Relaxed structures from a DFT study of an adlayer of Cp on Si-terminated tetragonal MoSi2(112)

They can include metastable forms and reference structures, such as a clean host or a free molecule. Learned potentials proposed many of the starting structures, and made any amorphous part.

A slab (C35H35Mo32Si80), relaxed in rev-vdW-DF2 with the first 64 atoms held:
182
Lattice="12.8556 0 0 -0.0108 12.8556 0 0 0 27.5" pbc="T T F"
Si 0.033 0.033 6
Si 6.461 0.033 6
Si 3.244 3.247 6
Si 9.672 3.247 6
Si 0.028 6.461 6
Si 6.456 6.461 6
Si 3.239 9.675 6
Si 9.667 9.675 6
Si 4.03 0.817 6.673
Si 10.458 0.817 6.673
Si 0.814 4.031 6.673
Si 7.242 4.031 6.673
Si 4.025 7.245 6.673
Si 10.453 7.245 6.673
Si 0.808 10.459 6.673
Si 7.236 10.459 6.673
Mo 1.63 1.631 7.321
Mo 8.058 1.631 7.321
Mo 4.841 4.845 7.321
Mo 11.269 4.845 7.321
Mo 1.624 8.059 7.321
Mo 8.052 8.059 7.321
Mo 4.836 11.273 7.321
Mo 11.263 11.273 7.321
Si 5.657 2.445 7.968
Si 12.085 2.445 7.968
Si 2.44 5.659 7.968
Si 8.868 5.659 7.968
Si 5.652 8.873 7.968
Si 12.079 8.873 7.968
Si 2.435 12.087 7.968
Si 8.863 12.087 7.968
Si 0.015 0.015 8.641
Si 6.443 0.015 8.641
Si 3.226 3.229 8.641
Si 9.654 3.229 8.641
Si 0.01 6.443 8.641
Si 6.438 6.443 8.641
Si 3.221 9.657 8.641
Si 9.649 9.657 8.641
Mo 4.042 0.829 9.289
Mo 10.47 0.829 9.289
Mo 0.826 4.043 9.289
Mo 7.253 4.043 9.289
Mo 4.037 7.257 9.289
Mo 10.465 7.257 9.289
Mo 0.82 10.471 9.289
Mo 7.248 10.471 9.289
Si 1.642 1.643 9.937
Si 8.069 1.643 9.937
Si 4.853 4.857 9.937
Si 11.281 4.857 9.937
Si 1.636 8.071 9.937
Si 8.064 8.071 9.937
Si 4.847 11.285 9.937
Si 11.275 11.285 9.937
Si 5.639 2.427 10.609
Si 12.066 2.427 10.609
Si 2.422 5.641 10.609
Si 8.85 5.641 10.609
Si 5.633 8.855 10.609
Si 12.061 8.855 10.609
Si 2.417 12.069 10.609
Si 8.845 12.069 10.609
Mo 0.017 0.016 11.242
Mo 6.437 6.444 11.247
Mo 9.649 9.648 11.248
Mo 6.43 0.004 11.278
Mo 3.215 3.23 11.258
Mo 9.652 3.229 11.266
Mo 0.005 6.443 11.262
Mo 3.224 9.658 11.258
Si 4.026 0.811 11.885
Si 10.464 0.813 11.879
Si 0.806 4.035 11.87
Si 7.235 4.037 11.872
Si 4.014 7.24 11.869
Si 10.46 7.233 11.884
Si 0.809 10.443 11.88
Si 7.229 10.461 11.874
Si 8.077 1.657 12.647
Si 1.625 1.649 12.728
Si 8.06 8.051 12.709
Si 4.834 11.27 12.688
Si 11.272 4.846 12.773
Si 4.841 4.857 12.801
Si 1.634 8.071 12.8
Si 11.269 11.284 12.773
Mo 5.627 2.414 13.109
Mo 12.06 2.411 13.126
Mo 2.411 5.642 13.134
Mo 8.83 5.633 13.14
Mo 5.64 8.83 13.126
Mo 12.048 8.852 13.144
Mo 2.397 12.067 13.129
Mo 8.834 12.063 13.109
Si 0.042 0.066 13.808
Si 6.47 6.469 13.834
Si 9.654 9.699 13.822
Si 3.238 3.251 13.863
Si 9.675 3.268 13.87
Si 0.009 6.485 13.864
Si 3.272 9.724 13.862
Si 6.67 0.25 13.96
Si 7.19 10.4 14.427
Si 3.964 0.79 14.454
Si 10.362 0.821 14.503
Si 0.761 4.019 14.462
Si 7.161 3.978 14.471
Si 3.989 7.256 14.469
Si 10.207 7.328 14.514
Si 0.679 10.504 14.498
C 6.269 12.691 15.804
C 4.8 0.132 16.134
C 6.537 11.2 16.108
H 0.703 1.562 16.244
H 6.979 0.51 16.329
H 3.586 5.872 16.34
H 11.634 12.777 16.268
C 10.643 0.397 16.393
C 0.57 3.825 16.41
C 7.076 4.161 16.403
C 3.872 6.94 16.392
C 0.897 10.446 16.447
H 12.331 3.957 16.491
H 7.427 5.202 16.519
C 10.171 7.601 16.46
H 1.768 7.771 16.541
H 10.675 8.578 16.543
H 1.921 10.024 16.455
C 5.207 10.696 16.543
H 9.472 11.299 16.476
H 4.817 4.409 16.641
C 4.273 11.669 16.59
C 1.091 2.467 16.704
H 8.021 8.317 16.753
H 5.04 9.658 16.817
H 4.679 0.944 16.868
H 12.664 8.515 16.946
H 7.313 11.052 16.878
H 3.252 11.521 16.932
H 1.401 12.618 16.929
H 9.027 3.138 16.983
C 5.723 3.901 16.954
H 11.896 6.215 17.012
C 8.801 7.605 17.03
C 2.761 7.729 16.98
C 9.741 12.22 16.99
C 7.951 3.202 17.118
C 10.855 6.492 17.168
H 5.992 6.732 17.199
C 12.826 9.56 17.192
C 0.829 11.732 17.19
C 1.378 4.716 17.265
H 1.239 5.79 17.348
C 5.004 7.165 17.324
H 11.375 2.318 17.392
C 10.767 1.421 17.465
C 2.131 2.576 17.582
C 5.813 2.911 17.887
C 2.306 3.972 17.934
C 8.705 6.6 17.949
H 2.728 1.749 17.965
C 7.191 2.472 17.984
C 9.973 5.897 18.021
C 3.19 8.321 18.13
C 12.284 10.247 18.235
C 12.825 11.595 18.238
C 4.58 7.956 18.349
C 9.426 12.584 18.262
H 4.99 2.51 18.477
C 10.074 1.001 18.558
H 7.55 1.689 18.648
H 3.059 4.361 18.621
H 7.83 6.355 18.552
H 10.175 5.042 18.665
H 2.594 8.962 18.781
H 11.565 9.858 18.956
H 8.816 12.011 18.961
H 12.561 12.375 18.951
H 5.186 8.29 19.192
H 10.002 1.531 19.508

A slab (C35H35Mo32Si80), relaxed in rev-vdW-DF2 with the first 64 atoms held:
182
Lattice="12.8556 0 0 -0.0108 12.8556 0 0 0 27.5" pbc="T T F"
Si 0.033 0.033 6
Si 6.461 0.033 6
Si 3.244 3.247 6
Si 9.672 3.247 6
Si 0.028 6.461 6
Si 6.456 6.461 6
Si 3.239 9.675 6
Si 9.667 9.675 6
Si 4.03 0.817 6.673
Si 10.458 0.817 6.673
Si 0.814 4.031 6.673
Si 7.242 4.031 6.673
Si 4.025 7.245 6.673
Si 10.453 7.245 6.673
Si 0.808 10.459 6.673
Si 7.236 10.459 6.673
Mo 1.63 1.631 7.321
Mo 8.058 1.631 7.321
Mo 4.841 4.845 7.321
Mo 11.269 4.845 7.321
Mo 1.624 8.059 7.321
Mo 8.052 8.059 7.321
Mo 4.836 11.273 7.321
Mo 11.263 11.273 7.321
Si 5.657 2.445 7.968
Si 12.085 2.445 7.968
Si 2.44 5.659 7.968
Si 8.868 5.659 7.968
Si 5.652 8.873 7.968
Si 12.079 8.873 7.968
Si 2.435 12.087 7.968
Si 8.863 12.087 7.968
Si 0.015 0.015 8.641
Si 6.443 0.015 8.641
Si 3.226 3.229 8.641
Si 9.654 3.229 8.641
Si 0.01 6.443 8.641
Si 6.438 6.443 8.641
Si 3.221 9.657 8.641
Si 9.649 9.657 8.641
Mo 4.042 0.829 9.289
Mo 10.47 0.829 9.289
Mo 0.826 4.043 9.289
Mo 7.253 4.043 9.289
Mo 4.037 7.257 9.289
Mo 10.465 7.257 9.289
Mo 0.82 10.471 9.289
Mo 7.248 10.471 9.289
Si 1.642 1.643 9.937
Si 8.069 1.643 9.937
Si 4.853 4.857 9.937
Si 11.281 4.857 9.937
Si 1.636 8.071 9.937
Si 8.064 8.071 9.937
Si 4.847 11.285 9.937
Si 11.275 11.285 9.937
Si 5.639 2.427 10.609
Si 12.066 2.427 10.609
Si 2.422 5.641 10.609
Si 8.85 5.641 10.609
Si 5.633 8.855 10.609
Si 12.061 8.855 10.609
Si 2.417 12.069 10.609
Si 8.845 12.069 10.609
Mo 0.014 0.018 11.244
Mo 6.441 0.011 11.246
Mo 3.228 3.22 11.241
Mo 3.221 9.658 11.241
Mo 9.652 3.23 11.262
Mo 0.006 6.442 11.259
Mo 6.436 6.444 11.261
Mo 9.654 9.654 11.252
Si 0.804 10.45 11.838
Si 4.027 0.806 11.862
Si 10.449 0.82 11.864
Si 0.809 4.025 11.867
Si 7.243 4.022 11.877
Si 4.027 7.232 11.871
Si 10.44 7.248 11.885
Si 7.224 10.448 11.866
Si 1.633 8.055 12.732
Si 11.258 11.296 12.741
Si 1.637 1.635 12.758
Si 8.065 1.645 12.788
Si 11.27 4.832 12.75
Si 4.852 4.852 12.766
Si 8.068 8.06 12.79
Si 4.849 11.284 12.766
Mo 5.627 2.408 13.124
Mo 12.062 2.418 13.134
Mo 2.415 5.618 13.125
Mo 5.617 8.845 13.136
Mo 2.391 12.049 13.141
Mo 8.832 12.062 13.118
Mo 8.845 5.629 13.152
Mo 12.05 8.843 13.158
Si 6.487 0.035 13.828
Si 0.009 0.07 13.846
Si 3.285 3.238 13.82
Si 3.249 9.696 13.829
Si 9.687 9.687 13.837
Si 9.674 3.264 13.875
Si 0.074 6.413 13.852
Si 6.439 6.514 13.862
Si 0.732 10.467 14.287
Si 4.026 0.714 14.475
Si 10.399 0.798 14.451
Si 0.937 3.823 14.477
Si 7.033 4.153 14.472
Si 10.591 7.019 14.496
Si 3.785 7.338 14.483
Si 7.254 10.39 14.464
H 1.23 7.561 16.215
H 9.553 8.118 16.238
H 4.494 12.064 16.184
H 5.675 3.37 16.262
H 10.874 11.192 16.344
C 4.067 0.214 16.37
C 10.355 0.555 16.385
C 1.075 3.53 16.393
C 6.635 3.909 16.377
C 3.496 7.373 16.432
C 10.445 7.461 16.366
H 5.864 10.308 16.406
C 6.968 10.374 16.394
H 0.667 2.505 16.451
H 9.274 0.43 16.558
C 2.158 7.998 16.577
H 11.986 9.124 16.6
H 1.881 12.418 16.584
H 8.042 2.136 16.66
H 3.278 3.008 16.68
H 3.546 6.302 16.684
H 7.458 8.158 16.67
C 11.118 12.185 16.717
C 2.74 0.074 17.035
C 7.673 3.083 17.049
C 2.44 3.642 16.96
H 12.078 4.727 16.998
C 11.507 8.25 17.04
C 7.63 9.185 16.993
H 7.205 12.544 17.02
H 9.367 5.621 17.149
H 5.771 5.892 17.09
H 5.914 1.277 17.204
C 11.003 1.626 17.175
H 10.685 2.668 17.171
C 0.282 4.533 17.15
C 4.402 8.287 17.152
C 2.3 9.186 17.241
C 7.508 11.512 17.172
C 6.481 5.087 17.265
C 10.108 6.392 17.337
H 5.463 8.113 17.299
C 4.88 0.982 17.35
H 1.496 9.884 17.483
C 3.691 9.369 17.594
C 12.116 12.523 17.584
C 12.049 1.09 17.867
C 2.438 4.596 17.933
C 1.105 5.16 18.039
C 8.468 9.6 17.987
H -0.007 11.839 18.015
H 4.091 10.226 18.138
C 8.389 11.043 18.099
C 8.069 3.714 18.19
C 2.798 0.67 18.256
C 7.318 4.952 18.331
C 11.721 7.724 18.277
C 4.123 1.234 18.452
H 12.724 1.641 18.521
H 3.293 4.884 18.547
C 10.851 6.573 18.463
H 9.108 8.957 18.591
H 0.823 5.962 18.717
H 8.96 11.645 18.806
H 8.83 3.36 18.886
H 1.987 0.731 18.981
H 12.43 8.101 19.015
H 7.43 5.66 19.152
H 4.445 1.785 19.335
H 10.825 5.949 19.357

A slab (C35H35Mo32Si80), relaxed in rev-vdW-DF2 with the first 64 atoms held:
182
Lattice="12.8556 0 0 -0.0108 12.8556 0 0 0 27.5" pbc="T T F"
Si 0.033 0.033 6
Si 6.461 0.033 6
Si 3.244 3.247 6
Si 9.672 3.247 6
Si 0.028 6.461 6
Si 6.456 6.461 6
Si 3.239 9.675 6
Si 9.667 9.675 6
Si 4.03 0.817 6.673
Si 10.458 0.817 6.673
Si 0.814 4.031 6.673
Si 7.242 4.031 6.673
Si 4.025 7.245 6.673
Si 10.453 7.245 6.673
Si 0.808 10.459 6.673
Si 7.236 10.459 6.673
Mo 1.63 1.631 7.321
Mo 8.058 1.631 7.321
Mo 4.841 4.845 7.321
Mo 11.269 4.845 7.321
Mo 1.624 8.059 7.321
Mo 8.052 8.059 7.321
Mo 4.836 11.273 7.321
Mo 11.263 11.273 7.321
Si 5.657 2.445 7.968
Si 12.085 2.445 7.968
Si 2.44 5.659 7.968
Si 8.868 5.659 7.968
Si 5.652 8.873 7.968
Si 12.079 8.873 7.968
Si 2.435 12.087 7.968
Si 8.863 12.087 7.968
Si 0.015 0.015 8.641
Si 6.443 0.015 8.641
Si 3.226 3.229 8.641
Si 9.654 3.229 8.641
Si 0.01 6.443 8.641
Si 6.438 6.443 8.641
Si 3.221 9.657 8.641
Si 9.649 9.657 8.641
Mo 4.042 0.829 9.289
Mo 10.47 0.829 9.289
Mo 0.826 4.043 9.289
Mo 7.253 4.043 9.289
Mo 4.037 7.257 9.289
Mo 10.465 7.257 9.289
Mo 0.82 10.471 9.289
Mo 7.248 10.471 9.289
Si 1.642 1.643 9.937
Si 8.069 1.643 9.937
Si 4.853 4.857 9.937
Si 11.281 4.857 9.937
Si 1.636 8.071 9.937
Si 8.064 8.071 9.937
Si 4.847 11.285 9.937
Si 11.275 11.285 9.937
Si 5.639 2.427 10.609
Si 12.066 2.427 10.609
Si 2.422 5.641 10.609
Si 8.85 5.641 10.609
Si 5.633 8.855 10.609
Si 12.061 8.855 10.609
Si 2.417 12.069 10.609
Si 8.845 12.069 10.609
Mo 0.018 0.014 11.247
Mo 9.649 9.648 11.248
Mo 6.431 0.004 11.279
Mo 3.212 3.232 11.256
Mo 9.652 3.234 11.256
Mo 0.005 6.442 11.265
Mo 6.438 6.441 11.255
Mo 3.225 9.656 11.26
Si 4.023 0.811 11.886
Si 10.456 0.818 11.87
Si 0.811 4.031 11.868
Si 7.248 4.025 11.874
Si 4.013 7.243 11.873
Si 10.458 7.238 11.887
Si 0.808 10.448 11.883
Si 7.229 10.461 11.871
Si 1.62 1.643 12.739
Si 8.086 1.676 12.689
Si 8.063 8.05 12.706
Si 4.831 11.27 12.687
Si 11.278 4.846 12.755
Si 4.831 4.856 12.775
Si 1.631 8.067 12.787
Si 11.266 11.28 12.767
Mo 5.615 2.422 13.101
Mo 12.059 2.413 13.113
Mo 2.409 5.641 13.142
Mo 8.837 5.635 13.15
Mo 5.64 8.827 13.128
Mo 12.054 8.854 13.142
Mo 2.397 12.064 13.134
Mo 8.835 12.062 13.106
Si 0.035 0.043 13.823
Si 6.469 6.487 13.845
Si 9.662 9.691 13.821
Si 6.669 0.26 13.949
Si 3.228 3.255 13.859
Si 9.698 3.277 13.856
Si 0.005 6.484 13.868
Si 3.277 9.705 13.863
Si 7.202 10.402 14.41
Si 3.966 0.784 14.462
Si 10.413 0.784 14.479
Si 0.726 4.03 14.458
Si 7.055 4.104 14.46
Si 4.004 7.221 14.483
Si 10.27 7.29 14.522
Si 0.764 10.421 14.52
C 6.289 12.709 15.798
C 6.559 11.213 16.083
C 4.825 0.149 16.154
H 7.622 2.699 16.215
H 7.008 0.509 16.333
H 0.745 1.569 16.263
C 7.129 3.69 16.343
H 11.062 8.582 16.325
C 10.591 0.67 16.43
C 0.521 3.822 16.404
H 3.823 5.788 16.364
C 4.036 6.876 16.401
C 10.376 7.716 16.423
H 11.687 0.632 16.542
H 12.278 3.897 16.494
H 2.048 10.027 16.492
C 1.019 10.435 16.478
H 4.965 3.007 16.642
C 5.241 10.712 16.551
C 4.312 11.686 16.624
C 1.098 2.492 16.714
H 1.929 7.668 16.736
H 8.439 8.908 16.686
H 10.158 11.305 16.742
H 1.474 12.651 16.716
H 5.079 9.674 16.825
H 7.36 11.062 16.827
H 4.715 0.951 16.902
H 10.243 2.857 16.983
H 8.961 4.844 17.049
H 6.234 6.746 17.01
H 3.303 11.544 17.003
C 9.919 12.331 17.018
C 9.973 1.815 17.144
C 5.832 3.516 17.059
C 2.955 7.628 17.091
C 9.126 8.17 17.096
C 0.921 11.79 17.081
C 1.302 4.756 17.234
H 11.877 6.182 17.199
C 5.244 7.147 17.22
H 0.012 8.534 17.229
C 7.95 4.508 17.267
H 1.134 5.827 17.288
C 0.124 9.61 17.325
C 10.949 6.723 17.366
C 2.14 2.653 17.582
C 2.264 4.061 17.906
C 9.048 1.341 18.026
H 2.774 1.858 17.977
C 9.019 12.745 17.954
C 0.053 11.752 18.13
C 3.469 8.233 18.198
C 5.93 4.113 18.277
C 9.025 7.547 18.302
C 4.886 7.916 18.287
C 12.414 10.394 18.284
C 7.241 4.724 18.407
C 10.155 6.649 18.47
H 3.008 4.495 18.571
H 8.382 12.103 18.564
H 8.423 1.948 18.681
H 12.619 12.598 18.754
H 2.918 8.866 18.895
H 5.153 4.154 19.04
H 8.228 7.695 19.03
H 11.712 10.06 19.048
H 5.552 8.27 19.075
H 7.579 5.282 19.279
H 10.329 6.016 19.34

A slab (C35H35Mo32Si80), relaxed in rev-vdW-DF2 with the first 64 atoms held:
182
Lattice="12.8556 0 0 -0.0108 12.8556 0 0 0 27.5" pbc="T T F"
Si 0.033 0.033 6
Si 6.461 0.033 6
Si 3.244 3.247 6
Si 9.672 3.247 6
Si 0.028 6.461 6
Si 6.456 6.461 6
Si 3.239 9.675 6
Si 9.667 9.675 6
Si 4.03 0.817 6.673
Si 10.458 0.817 6.673
Si 0.814 4.031 6.673
Si 7.242 4.031 6.673
Si 4.025 7.245 6.673
Si 10.453 7.245 6.673
Si 0.808 10.459 6.673
Si 7.236 10.459 6.673
Mo 1.63 1.631 7.321
Mo 8.058 1.631 7.321
Mo 4.841 4.845 7.321
Mo 11.269 4.845 7.321
Mo 1.624 8.059 7.321
Mo 8.052 8.059 7.321
Mo 4.836 11.273 7.321
Mo 11.263 11.273 7.321
Si 5.657 2.445 7.968
Si 12.085 2.445 7.968
Si 2.44 5.659 7.968
Si 8.868 5.659 7.968
Si 5.652 8.873 7.968
Si 12.079 8.873 7.968
Si 2.435 12.087 7.968
Si 8.863 12.087 7.968
Si 0.015 0.015 8.641
Si 6.443 0.015 8.641
Si 3.226 3.229 8.641
Si 9.654 3.229 8.641
Si 0.01 6.443 8.641
Si 6.438 6.443 8.641
Si 3.221 9.657 8.641
Si 9.649 9.657 8.641
Mo 4.042 0.829 9.289
Mo 10.47 0.829 9.289
Mo 0.826 4.043 9.289
Mo 7.253 4.043 9.289
Mo 4.037 7.257 9.289
Mo 10.465 7.257 9.289
Mo 0.82 10.471 9.289
Mo 7.248 10.471 9.289
Si 1.642 1.643 9.937
Si 8.069 1.643 9.937
Si 4.853 4.857 9.937
Si 11.281 4.857 9.937
Si 1.636 8.071 9.937
Si 8.064 8.071 9.937
Si 4.847 11.285 9.937
Si 11.275 11.285 9.937
Si 5.639 2.427 10.609
Si 12.066 2.427 10.609
Si 2.422 5.641 10.609
Si 8.85 5.641 10.609
Si 5.633 8.855 10.609
Si 12.061 8.855 10.609
Si 2.417 12.069 10.609
Si 8.845 12.069 10.609
Mo 0.016 0.021 11.244
Mo 6.443 0.011 11.245
Mo 3.221 9.661 11.236
Mo 3.225 3.225 11.258
Mo 9.65 3.228 11.261
Mo 0.008 6.446 11.254
Mo 6.431 6.441 11.259
Mo 9.656 9.652 11.258
Si 0.806 10.451 11.839
Si 4.022 0.814 11.868
Si 10.449 0.817 11.865
Si 0.817 4.022 11.859
Si 7.238 4.017 11.878
Si 4.026 7.237 11.869
Si 10.436 7.249 11.873
Si 7.227 10.451 11.868
Si 11.266 4.838 12.738
Si 1.645 8.065 12.73
Si 11.258 11.294 12.739
Si 1.638 1.639 12.766
Si 8.06 1.642 12.783
Si 4.844 4.842 12.774
Si 8.064 8.057 12.783
Si 4.852 11.288 12.755
Mo 5.62 2.4 13.131
Mo 12.055 2.425 13.128
Mo 2.408 5.63 13.142
Mo 8.841 5.625 13.143
Mo 5.621 8.848 13.134
Mo 2.392 12.05 13.142
Mo 8.839 12.056 13.124
Mo 12.052 8.841 13.164
Si 6.508 0.017 13.826
Si 0.007 0.077 13.841
Si 0.057 6.446 13.829
Si 3.256 9.707 13.823
Si 3.259 3.25 13.879
Si 9.665 3.261 13.873
Si 6.439 6.501 13.854
Si 9.694 9.665 13.851
Si 0.731 10.469 14.29
Si 0.772 3.991 14.439
Si 4.102 0.632 14.486
Si 10.404 0.809 14.457
Si 7.042 4.121 14.477
Si 10.571 7.014 14.473
Si 3.822 7.359 14.477
Si 7.309 10.322 14.473
H 4.597 11.851 16.001
H 1.287 7.789 16.106
H 1.413 1.649 16.168
H 5.657 3.455 16.311
H 10.982 11.217 16.299
C 4.199 12.836 16.34
C 10.388 0.558 16.397
C 0.784 3.821 16.393
C 6.645 3.944 16.397
C 10.476 7.137 16.392
C 3.536 7.477 16.413
H 9.466 7.585 16.449
C 7.095 10.276 16.412
C 1.665 2.646 16.519
H 5.991 10.296 16.479
H 9.313 0.405 16.576
H 12.572 3.704 16.615
H 7.422 8.022 16.588
C 2.214 8.143 16.553
H 2.049 12.154 16.626
H 3.543 6.41 16.672
C 11.194 12.209 16.697
H 7.956 2.115 16.778
H 9.912 4.97 16.792
H 11.692 9.006 16.87
H 5.931 6.025 16.968
C 7.673 9.017 16.955
C 2.828 3.042 17.137
C 7.658 3.112 17.098
C 1.51 4.907 17.068
C 10.528 5.819 17.077
C 11.473 7.966 17.113
H 7.527 12.392 17.103
C 2.94 12.574 17.089
H 6.12 0.922 17.165
C 11.01 1.633 17.203
H 10.643 2.658 17.23
C 6.6 5.197 17.188
H 1.118 5.91 17.195
C 4.447 8.325 17.205
C 7.746 11.336 17.214
H 3.693 2.42 17.342
C 2.368 9.272 17.306
C 5.12 0.553 17.367
H 5.494 8.109 17.384
C 2.718 4.427 17.501
H 1.575 9.971 17.569
C 12.193 12.564 17.558
C 3.754 9.387 17.711
C 12.081 1.119 17.874
H 3.482 4.977 18.049
C 8.548 9.328 17.954
H 0.099 11.898 17.964
C 11.43 5.891 18.094
C 12.018 7.223 18.115
C 8.596 10.768 18.112
C 8.146 3.813 18.16
C 7.491 5.109 18.214
H 4.161 10.187 18.33
C 3.136 0.042 18.396
H 12.757 1.671 18.526
H 9.14 8.62 18.534
C 4.486 0.555 18.571
H 11.694 5.085 18.78
H 12.782 7.556 18.817
H 9.223 11.298 18.828
H 8.914 3.473 18.854
H 7.695 5.88 18.957
H 2.387 12.804 19.193
H 4.903 0.916 19.511

A slab (C40H40Mo32Si80), relaxed in rev-vdW-DF2 with the first 64 atoms held:
192
Lattice="12.8556 0 0 -0.0108 12.8556 0 0 0 27.5" pbc="T T F"
Si 0.033 0.033 6
Si 6.461 0.033 6
Si 3.244 3.247 6
Si 9.672 3.247 6
Si 0.028 6.461 6
Si 6.456 6.461 6
Si 3.239 9.675 6
Si 9.667 9.675 6
Si 4.03 0.817 6.673
Si 10.458 0.817 6.673
Si 0.814 4.031 6.673
Si 7.242 4.031 6.673
Si 4.025 7.245 6.673
Si 10.453 7.245 6.673
Si 0.808 10.459 6.673
Si 7.236 10.459 6.673
Mo 1.63 1.631 7.321
Mo 8.058 1.631 7.321
Mo 4.841 4.845 7.321
Mo 11.269 4.845 7.321
Mo 1.624 8.059 7.321
Mo 8.052 8.059 7.321
Mo 4.836 11.273 7.321
Mo 11.263 11.273 7.321
Si 5.657 2.445 7.968
Si 12.085 2.445 7.968
Si 2.44 5.659 7.968
Si 8.868 5.659 7.968
Si 5.652 8.873 7.968
Si 12.079 8.873 7.968
Si 2.435 12.087 7.968
Si 8.863 12.087 7.968
Si 0.015 0.015 8.641
Si 6.443 0.015 8.641
Si 3.226 3.229 8.641
Si 9.654 3.229 8.641
Si 0.01 6.443 8.641
Si 6.438 6.443 8.641
Si 3.221 9.657 8.641
Si 9.649 9.657 8.641
Mo 4.042 0.829 9.289
Mo 10.47 0.829 9.289
Mo 0.826 4.043 9.289
Mo 7.253 4.043 9.289
Mo 4.037 7.257 9.289
Mo 10.465 7.257 9.289
Mo 0.82 10.471 9.289
Mo 7.248 10.471 9.289
Si 1.642 1.643 9.937
Si 8.069 1.643 9.937
Si 4.853 4.857 9.937
Si 11.281 4.857 9.937
Si 1.636 8.071 9.937
Si 8.064 8.071 9.937
Si 4.847 11.285 9.937
Si 11.275 11.285 9.937
Si 5.639 2.427 10.609
Si 12.066 2.427 10.609
Si 2.422 5.641 10.609
Si 8.85 5.641 10.609
Si 5.633 8.855 10.609
Si 12.061 8.855 10.609
Si 2.417 12.069 10.609
Si 8.845 12.069 10.609
Mo 0.016 0.008 11.247
Mo 6.436 0.016 11.247
Mo 3.22 3.23 11.247
Mo 9.655 3.222 11.247
Mo 0.003 6.444 11.247
Mo 6.438 6.436 11.247
Mo 3.222 9.65 11.247
Mo 9.642 9.658 11.247
Si 4.026 0.804 11.877
Si 10.445 0.813 11.877
Si 0.809 4.018 11.877
Si 7.229 4.027 11.877
Si 4.012 7.241 11.877
Si 10.449 7.232 11.877
Si 7.232 10.446 11.877
Si 0.795 10.455 11.877
Si 1.629 1.643 12.762
Si 8.07 1.63 12.761
Si 4.853 4.844 12.761
Si 11.268 4.857 12.762
Si 1.637 8.058 12.761
Si 8.051 8.071 12.762
Si 4.834 11.285 12.761
Si 11.276 11.272 12.762
Mo 5.621 2.417 13.127
Mo 12.057 2.408 13.127
Mo 2.404 5.631 13.127
Mo 8.84 5.622 13.127
Mo 5.624 8.836 13.127
Mo 12.043 8.845 13.127
Mo 2.407 12.05 13.127
Mo 8.826 12.059 13.127
Si 0.105 0.002 13.838
Si 6.429 0.104 13.838
Si 9.743 3.215 13.838
Si 3.213 3.318 13.838
Si 6.527 6.429 13.838
Si -0.004 6.532 13.838
Si 3.31 9.643 13.838
Si 9.635 9.746 13.838
Si 10.648 0.528 14.479
Si 3.743 1.006 14.48
Si 7.43 3.743 14.48
Si 0.524 4.22 14.48
Si 4.214 6.955 14.48
Si 10.163 7.435 14.48
Si 0.998 10.17 14.48
Si 6.947 10.649 14.48
H 1.221 0.773 16.335
H 7.199 1.218 16.334
H 10.856 3.982 16.335
H 3.979 4.432 16.337
H 7.64 7.198 16.337
H 0.764 7.647 16.337
H 4.426 10.412 16.337
H 10.403 10.86 16.335
C 10.491 0.296 16.393
C 3.512 0.849 16.394
C 7.274 3.509 16.394
C 0.291 4.063 16.394
C 4.058 6.723 16.395
C 9.931 7.278 16.394
C 0.842 9.938 16.394
C 6.717 10.492 16.395
H 9.408 0.509 16.474
H 0.506 2.98 16.474
H 6.191 3.721 16.475
H 10.146 6.195 16.474
H 2.975 6.937 16.475
H 6.932 9.409 16.474
H 12.614 10.151 16.474
H 3.714 12.62 16.473
C 2.117 1.142 16.834
C 7.568 2.114 16.833
C 11.751 4.353 16.833
C 4.349 5.328 16.835
C 8.536 7.569 16.835
C 1.134 8.543 16.835
C 5.322 10.782 16.835
C 10.772 11.756 16.833
C 11.24 1.134 17.364
C 4.351 1.595 17.366
H 5.435 1.573 17.382
H 11.219 2.218 17.38
C 8.021 4.348 17.366
C 1.129 4.813 17.365
H 2.213 4.794 17.381
H 8 5.432 17.383
C 4.806 7.562 17.366
C 10.769 8.028 17.365
H 11.854 8.008 17.38
H 4.786 8.646 17.381
C 1.589 10.778 17.364
C 7.555 11.241 17.366
H 8.639 11.222 17.381
H 1.568 11.862 17.38
C 2.162 1.91 17.956
C 8.336 2.158 17.956
C 11.794 5.123 17.955
C 5.118 5.372 17.957
C 8.579 8.337 17.957
C 1.902 8.588 17.957
C 5.365 11.55 17.958
C 11.541 11.8 17.955
C 11.841 0.327 18.28
C 3.545 2.196 18.281
C 8.623 3.542 18.281
C 0.321 5.414 18.279
C 5.407 6.755 18.282
C 9.963 8.628 18.281
C 2.191 9.972 18.28
C 6.748 11.841 18.282
H 8.697 1.301 18.521
H 1.305 2.271 18.522
H 5.478 4.515 18.524
H 10.936 5.482 18.521
H 2.264 7.732 18.523
H 7.722 8.697 18.523
H 11.902 10.942 18.521
H 4.508 11.91 18.524
H 12.436 0.653 19.133
H 3.871 2.789 19.136
H 9.217 3.867 19.135
H 0.646 6.01 19.132
H 6.002 7.081 19.135
H 10.288 9.223 19.134
H 2.785 10.298 19.134
H 7.073 12.435 19.135
